Relaxed structures from a DFT study of Cu on Ti's site in TiO2 (I41/amd)

They can include metastable forms, forms that only their symmetry keeps from distorting, and reference structures, such as a clean host or a free molecule. Many lattices were held, and may come from another functional. Learned potentials proposed many of the starting structures, and made any amorphous part.

A supercell with the defect (1 Cu, 108 O and 53 Ti atoms, charge -1, net moment 2 μB), relaxed in HSE06:
162
Lattice="-3.7775 7.5551 9.5809 -7.5551 3.7775 -9.5809 -13.2214 -1.8888 4.7904" pbc="T T T"
O -15.113 2.834 -6.405
O -11.337 2.833 -6.409
O -7.555 2.833 -6.396
Ti -13.213 2.835 -6
Ti -9.426 2.834 -6.022
Ti -5.687 2.833 -6.025
O -13.223 4.723 -5.57
O -9.452 4.723 -5.571
O -16.988 2.841 -4.014
O -13.219 2.834 -4.011
O -9.435 2.833 -4.014
O -5.677 2.833 -4.013
O -9.448 6.611 -4.011
Ti -16.995 4.721 -3.593
Ti -13.214 4.716 -3.593
Ti -9.447 4.708 -3.6
O -15.106 4.727 -3.174
O -11.331 4.721 -3.176
O -7.556 4.725 -3.177
O -16.993 0.941 -1.617
O -13.216 0.941 -1.616
O -9.441 0.942 -1.616
O -5.666 0.945 -1.617
O -1.89 0.952 -1.615
O -20.776 4.715 -1.611
O -16.994 4.718 -1.615
O -13.218 4.716 -1.616
O -9.443 4.715 -1.616
O -5.666 4.718 -1.619
O -13.222 8.489 -1.613
O -9.442 8.489 -1.614
Ti -15.12 0.942 -1.209
Ti -11.334 0.945 -1.198
Ti -7.558 0.943 -1.203
Ti -3.779 0.948 -1.201
Ti -18.886 4.72 -1.198
Ti -15.107 4.719 -1.197
Ti -11.33 4.731 -1.186
Ti -7.558 4.722 -1.202
Ti -11.334 8.52 -1.161
O -18.877 2.833 -0.782
O -15.105 2.829 -0.779
O -11.329 2.828 -0.78
O -7.553 2.831 -0.781
O -3.776 2.837 -0.781
O -18.885 6.61 -0.78
O -15.106 6.606 -0.781
O -11.329 6.605 -0.778
O -7.554 6.606 -0.781
O -11.332 10.388 -0.788
O -15.109 0.943 0.781
O -11.336 0.941 0.78
O -7.558 0.944 0.778
O -3.79 0.952 0.774
O -18.89 4.72 0.778
O -15.115 4.718 0.778
O -11.333 4.714 0.778
O -7.553 4.719 0.777
O -15.123 8.492 0.775
O -11.334 8.47 0.781
Ti -18.886 2.82 1.19
Ti -15.104 2.827 1.197
Ti -11.335 2.842 1.195
Ti -7.554 2.829 1.196
Ti -3.775 2.832 1.197
Ti -22.674 6.606 1.203
Ti -18.892 6.604 1.197
Ti -15.109 6.608 1.198
Ti -11.333 6.641 1.203
Ti -7.552 6.607 1.197
Ti -15.077 10.388 1.192
Cu -11.334 10.389 1.197
O -16.999 2.831 1.614
O -13.222 2.832 1.616
O -9.444 2.833 1.617
O -5.669 2.837 1.617
O -20.778 6.609 1.615
O -17.002 6.607 1.617
O -13.229 6.6 1.62
O -9.437 6.601 1.621
O -13.25 10.389 1.613
O -11.333 -0.936 3.177
O -15.111 2.835 3.175
O -11.333 2.837 3.176
O -7.555 2.834 3.175
O -3.781 2.832 3.176
O -18.889 6.609 3.174
O -15.115 6.611 3.176
O -11.332 6.617 3.179
O -7.55 6.61 3.176
Ti -13.222 -0.96 3.628
Ti -9.445 -0.941 3.589
Ti -17.002 2.837 3.59
Ti -13.223 2.827 3.604
Ti -9.448 2.837 3.592
Ti -5.669 2.837 3.595
Ti -1.892 2.835 3.596
Ti -20.782 6.611 3.594
Ti -17.003 6.615 3.593
Ti -13.225 6.613 3.596
Ti -9.444 6.616 3.592
Ti -5.666 6.614 3.598
O -13.222 0.949 4.013
O -9.444 0.949 4.01
O -17 4.722 4.011
O -13.222 4.725 4.01
O -9.442 4.723 4.011
O -5.663 4.722 4.014
O -20.783 8.5 4.007
O -17.002 8.5 4.009
O -13.23 8.499 4.008
O -9.434 8.498 4.009
O -13.222 -0.915 5.572
O -17.003 2.836 5.568
O -13.222 2.841 5.569
O -9.44 2.836 5.569
O -5.663 2.834 5.571
O -20.766 6.603 5.564
O -16.999 6.611 5.569
O -13.222 6.613 5.568
O -9.443 6.612 5.569
O -5.67 6.611 5.571
Ti -13.22 0.913 5.994
Ti -16.995 4.721 5.989
Ti -13.22 4.713 5.984
Ti -9.438 4.725 5.989
Ti -5.654 4.721 5.995
Ti -20.807 8.5 5.983
Ti -17.008 8.502 5.991
Ti -13.225 8.503 5.982
Ti -9.439 8.508 5.983
O -15.117 0.957 6.411
O -11.325 0.958 6.411
O -18.885 4.72 6.409
O -15.11 4.725 6.407
O -11.331 4.726 6.407
O -7.554 4.724 6.408
O -3.778 4.733 6.408
O -22.636 8.5 6.404
O -18.88 8.501 6.408
O -15.107 8.503 6.406
O -11.332 8.499 6.406
O -7.555 8.504 6.406
O -16.997 4.72 7.966
O -13.22 4.718 7.966
O -9.443 4.719 7.965
Ti -15.109 4.725 8.389
Ti -11.334 4.723 8.383
Ti -7.554 4.721 8.384
O -15.111 2.833 8.803
O -18.881 6.61 8.802
O -15.107 6.609 8.802
O -11.328 6.609 8.8
O -7.548 6.61 8.796
O -15.108 4.721 10.361
O -11.337 4.72 10.36
Ti -18.872 6.614 10.786
Ti -15.113 6.615 10.786
Ti -11.322 6.608 10.782
O -16.999 6.602 11.199
O -13.223 6.611 11.199
O -9.452 6.611 11.198
